Relaxed structures: P4/mmm Sr2Nb5O9(001) on Fm-3m CaO(100)

5 cells of Sr2Nb5O9(001) on 8 of CaO(100), with [2-10] along [001]; the film is strained by +3.5% and +3.5% in the plane and −1.9% along its normal. The learned potential PET-MAD placed the film on the substrate, for up to three pairs of terminations. DFT then relaxed up to 6 Å on each side of the interface, with the rest of the substrate held and the rest of the film rigid, and the same atoms of each slab alone.

The interface (64 Ca, 25 Nb, 109 O and 10 Sr atoms), relaxed in r2SCAN+rVV10:
208
Lattice="6.7783 6.7783 0 -6.7783 6.7783 0 0 0 43.2" pbc="T T F"
O -0.001 3.386 7.095
Ca -1.694 5.081 7.064
Ca 1.696 5.081 7.064
O -3.39 6.775 7.095
O -0.001 6.775 7.095
O 3.389 6.775 7.095
Ca -5.083 8.47 7.064
Ca -1.694 8.47 7.064
Ca 1.696 8.47 7.064
Ca 5.085 8.47 7.064
O -3.39 10.165 7.095
O -0.001 10.165 7.095
O 3.389 10.165 7.095
Ca -1.694 11.859 7.064
Ca 1.696 11.859 7.064
O -0.001 13.554 7.095
O -1.695 1.694 9.44
O 1.694 1.694 9.44
Ca -3.388 3.388 9.43
Ca 0.001 3.388 9.43
O -5.085 5.084 9.44
O -1.695 5.084 9.44
O 1.694 5.084 9.44
O 5.083 5.084 9.44
Ca -6.778 6.777 9.43
Ca -3.389 6.777 9.43
Ca 0.001 6.777 9.43
Ca 3.39 6.777 9.43
O -1.695 8.473 9.44
O 1.694 8.473 9.44
Ca -3.388 10.166 9.43
Ca 0.001 10.166 9.43
O 0 0 11.822
Ca -1.695 1.695 11.822
Ca 1.695 1.695 11.822
O -3.389 3.389 11.822
O 0 3.389 11.822
O 3.389 3.389 11.822
Ca -5.084 5.084 11.822
Ca -1.695 5.084 11.822
Ca 1.695 5.084 11.822
Ca 5.084 5.084 11.822
O -3.389 6.778 11.822
O 0 6.778 11.822
O 3.389 6.778 11.822
Ca -1.695 8.473 11.822
Ca 1.695 8.473 11.822
O 0 10.168 11.822
Ca 0 0 14.218
O -1.695 1.695 14.218
O 1.695 1.695 14.218
Ca -3.389 3.389 14.218
Ca 0 3.389 14.218
Ca 3.389 3.389 14.218
O -5.084 5.084 14.218
O -1.695 5.084 14.218
O 1.695 5.084 14.218
O 5.084 5.084 14.218
Ca -3.389 6.778 14.218
Ca 0 6.778 14.218
Ca 3.389 6.778 14.218
O -1.695 8.473 14.218
O 1.695 8.473 14.218
Ca 0 10.168 14.218
O 0 0 16.615
Ca -1.695 1.695 16.615
Ca 1.695 1.695 16.615
O -3.389 3.389 16.615
O 0 3.389 16.615
O 3.389 3.389 16.615
Ca -5.084 5.084 16.615
Ca -1.695 5.084 16.615
Ca 1.695 5.084 16.615
Ca 5.084 5.084 16.615
O -3.389 6.778 16.615
O 0 6.778 16.615
O 3.389 6.778 16.615
Ca -1.695 8.473 16.615
Ca 1.695 8.473 16.615
O 0 10.168 16.615
Ca 0 0 19.011
O -1.695 1.695 19.011
O 1.695 1.695 19.011
Ca -3.389 3.389 19.011
Ca 0 3.389 19.011
Ca 3.389 3.389 19.011
O -5.084 5.084 19.011
O -1.695 5.084 19.011
O 1.695 5.084 19.011
O 5.084 5.084 19.011
Ca -3.389 6.778 19.011
Ca 0 6.778 19.011
Ca 3.389 6.778 19.011
O -1.695 8.473 19.011
O 1.695 8.473 19.011
Ca 0 10.168 19.011
Ca -1.661 1.673 21.333
O -3.389 3.389 21.268
Ca -1.673 5.118 21.333
Ca 1.673 8.439 21.333
Ca 1.66 11.884 21.333
O 0 0 21.408
O 0.051 3.427 21.436
O 3.427 6.727 21.436
O -3.428 6.83 21.436
O 0 6.779 21.408
O -0.052 10.13 21.436
Ca 1.692 1.746 21.494
Ca 1.745 5.087 21.495
Ca -1.746 8.471 21.494
Ca -1.693 11.811 21.495
O 3.389 3.389 21.571
Ca -3.389 3.389 23.438
O -1.708 1.736 23.558
O -1.737 5.072 23.557
O 1.736 8.486 23.558
O 1.707 11.819 23.558
Ca -0.001 0 23.771
Ca -0.001 6.779 23.771
Ca -0.236 3.463 23.909
Ca -3.463 6.543 23.908
Ca 3.461 7.013 23.911
Ca 0.235 10.096 23.91
O 1.409 1.822 24.113
O 1.82 5.367 24.112
O -1.824 8.189 24.113
O -1.413 11.735 24.113
Ca 3.387 3.389 24.419
O -1.277 2.783 26.239
O -2.784 5.506 26.238
O -0.003 6.779 26.171
O 6.776 6.778 26.171
O 2.779 8.053 26.24
O 1.272 10.777 26.239
Nb 0.849 1.918 26.29
O 1.386 3.926 26.258
O 3.922 5.391 26.258
Nb 1.914 5.925 26.291
Nb -1.922 7.631 26.29
O -3.929 8.169 26.258
O -1.392 9.631 26.258
Nb 3.384 10.168 26.331
Nb -0.857 11.638 26.291
Nb -1.407 2.719 28.23
Nb -2.72 5.376 28.23
Nb 2.716 8.187 28.232
Nb 1.404 10.84 28.232
Nb -0.001 0.003 28.269
Nb 1.348 4.078 28.314
O -0.679 4.749 28.316
Nb 4.075 5.43 28.314
O -4.75 6.104 28.317
Nb -0.001 6.779 28.269
O 4.744 7.455 28.317
Nb -4.076 8.129 28.314
O 0.673 8.811 28.317
Nb -1.352 9.486 28.314
O 3.386 3.39 28.366
Nb 0.666 2.021 30.209
Nb 2.013 6.099 30.209
Nb -2.035 7.452 30.209
Nb 3.38 10.165 30.21
Nb -0.687 11.53 30.21
O -1.364 2.72 30.396
O 1.344 4.061 30.427
O -2.718 5.418 30.396
O 4.059 5.437 30.428
O -0.007 6.782 30.396
O 6.775 6.775 30.395
O -4.072 8.129 30.428
O 2.712 8.133 30.395
O -1.349 9.487 30.428
O 1.352 10.845 30.395
Sr -0.64 4.771 31.998
Sr -4.707 6.127 31.998
Sr 4.783 7.483 31.998
Sr 0.716 8.838 31.998
Sr -3.351 10.194 31.998
O 0.639 2.011 32.283
O 1.995 6.079 32.283
O -2.072 7.434 32.283
O 3.35 10.146 32.283
O -0.717 11.501 32.283
Nb 0.816 2.105 34.208
O -1.288 2.824 34.204
Nb -3.252 3.461 34.208
O 1.484 4.055 34.203
O -2.583 5.41 34.203
O 4.135 5.535 34.204
Nb 2.171 6.172 34.208
O -6.65 6.766 34.203
O 0.068 6.891 34.204
Nb -1.896 7.528 34.208
O 2.84 8.122 34.203
O -3.999 8.247 34.204
O -1.227 9.477 34.203
O 1.424 10.958 34.204
Nb -0.54 11.595 34.208
Sr -0.434 4.868 35.694
Sr -4.501 6.224 35.694
Sr 4.989 7.579 35.694
Sr 0.922 8.935 35.694
Sr -3.145 10.291 35.694
O 0.519 1.952 36.094
O 1.875 6.019 36.094
O -2.192 7.375 36.094
O 3.231 10.086 36.094
O -0.836 11.442 36.094

The strained slab of P4/mmm Sr2Nb5O9(001) alone (25 Nb, 45 O and 10 Sr atoms), relaxed in r2SCAN+rVV10:
80
Lattice="6.7783 6.7783 0 -6.7783 6.7783 0 0 0 23.04" pbc="T T F"
O -1.365 2.711 6.599
O 1.346 4.065 6.599
O -2.72 5.421 6.599
O 4.058 5.422 6.599
O -0.009 6.777 6.599
O 6.769 6.777 6.599
O -4.076 8.133 6.599
O 2.702 8.132 6.599
O -1.365 9.488 6.599
O 1.346 10.845 6.599
Nb 0.667 2.029 6.71
Nb 2.022 6.097 6.71
Nb -2.044 7.452 6.71
Nb 3.378 10.164 6.71
Nb -0.689 11.519 6.71
Nb -1.361 2.709 8.618
Nb 1.348 4.068 8.618
Nb -2.719 5.423 8.618
Nb 4.062 5.42 8.618
Nb -0.005 6.776 8.618
Nb 6.77 6.779 8.618
Nb -4.072 8.132 8.618
Nb 2.703 8.135 8.618
Nb -1.364 9.491 8.618
Nb 1.351 10.843 8.618
O 3.38 3.388 8.697
O -0.687 4.744 8.698
O -4.754 6.099 8.698
O 4.735 7.455 8.698
O 0.668 8.811 8.697
Nb 0.661 2.028 10.579
Nb 2.016 6.095 10.579
Nb -2.051 7.451 10.579
Nb 3.372 10.162 10.578
Nb -0.695 11.518 10.579
O -1.369 2.713 10.77
O 1.347 4.06 10.77
O -2.721 5.416 10.77
O 4.054 5.425 10.77
O -0.013 6.78 10.77
O 6.769 6.772 10.77
O -4.08 8.136 10.77
O 2.702 8.127 10.77
O -1.365 9.483 10.77
O 1.342 10.847 10.77
Sr -0.648 4.768 12.358
Sr -4.715 6.124 12.358
Sr 4.775 7.479 12.358
Sr 0.708 8.835 12.358
Sr -3.359 10.191 12.358
O 0.631 2.008 12.643
O 1.987 6.075 12.643
O -2.08 7.431 12.643
O 3.343 10.142 12.643
O -0.725 11.498 12.643
Nb 0.808 2.102 14.568
O -1.295 2.821 14.565
Nb -3.259 3.457 14.568
O 1.477 4.051 14.564
O -2.59 5.407 14.564
O 4.127 5.532 14.565
Nb 2.163 6.168 14.568
O -6.657 6.763 14.564
O 0.06 6.888 14.565
Nb -1.904 7.524 14.568
O 2.832 8.118 14.564
O -4.007 8.243 14.565
O -1.235 9.474 14.564
O 1.416 10.955 14.565
Nb -0.548 11.591 14.568
Sr -0.442 4.864 16.054
Sr -4.509 6.22 16.054
Sr 4.981 7.576 16.054
Sr 0.914 8.931 16.054
Sr -3.153 10.287 16.054
O 0.512 1.949 16.454
O 1.867 6.016 16.454
O -2.2 7.371 16.454
O 3.223 10.083 16.454
O -0.844 11.438 16.454

The strained slab of P4/mmm Sr2Nb5O9(001) alone (25 Nb, 45 O and 10 Sr atoms), relaxed in r2SCAN+rVV10:
80
Lattice="6.7783 6.7783 0 -6.7783 6.7783 0 0 0 23.04" pbc="T T F"
O 0.219 4.458 6.614
O 5.563 7.826 6.612
O 0.754 8.846 6.577
O -4.014 6.592 6.656
O -2.752 10.137 6.658
Sr 2.502 5.699 6.949
Sr 1.185 1.922 6.989
Sr -2.571 3.159 6.971
Sr -1.57 7.52 6.99
Sr -0.249 11.124 6.971
O 3.241 7.961 8.234
O 2.013 10.764 8.218
O -2.101 5.309 8.328
O 4.648 5.408 8.327
Nb -4.219 5.918 8.42
O 0.59 6.696 8.406
Nb 5.327 7.274 8.439
Nb 1.299 8.622 8.403
Nb -0.145 4.664 8.504
O -6.242 6.559 8.458
O 1.96 3.947 8.624
Nb -2.87 10.016 8.595
O -0.761 2.724 8.663
O -3.504 8.179 8.738
O -0.882 9.365 8.653
O -4.116 5.968 10.337
O 5.272 7.414 10.349
O 1.339 8.81 10.322
O -0.079 4.836 10.407
O -2.721 10.431 10.435
Sr 1.242 2.068 10.736
Sr -1.403 7.466 10.749
Sr -2.775 3.411 10.781
Sr 2.651 6.074 10.765
Sr -0.11 11.513 10.763
O -0.748 2.734 12.273
O 1.961 4.09 12.272
O -2.106 5.446 12.272
O 4.675 5.445 12.273
O -6.173 6.802 12.272
O 0.608 6.801 12.273
O -3.459 8.156 12.273
O 3.317 8.158 12.272
O -0.75 9.513 12.272
O 1.963 10.868 12.273
Nb -0.069 4.769 12.461
Nb -4.136 6.124 12.461
Nb 5.354 7.48 12.461
Nb 1.287 8.835 12.461
Nb -2.78 10.191 12.461
O 1.286 2.056 14.328
O -2.781 3.412 14.328
O 2.641 6.123 14.328
O -1.426 7.478 14.328
O -0.07 11.546 14.328
Nb -0.748 2.729 14.43
Nb 1.96 4.091 14.429
Nb -2.107 5.446 14.429
Nb 4.675 5.44 14.43
Nb -6.174 6.802 14.429
Nb 0.608 6.796 14.43
Nb -3.459 8.151 14.43
Nb 3.316 8.158 14.429
Nb -0.751 9.513 14.429
Nb 1.964 10.863 14.43
Nb -0.061 4.774 16.326
Nb -4.128 6.13 16.326
Nb 5.361 7.486 16.326
Nb 1.294 8.841 16.326
Nb -2.773 10.197 16.326
O -0.751 2.731 16.459
O 1.959 4.092 16.458
O -2.108 5.447 16.458
O 4.672 5.443 16.459
O -6.175 6.803 16.458
O 0.605 6.798 16.459
O -3.462 8.154 16.459
O 3.315 8.159 16.458
O -0.752 9.514 16.458
O 1.961 10.865 16.459
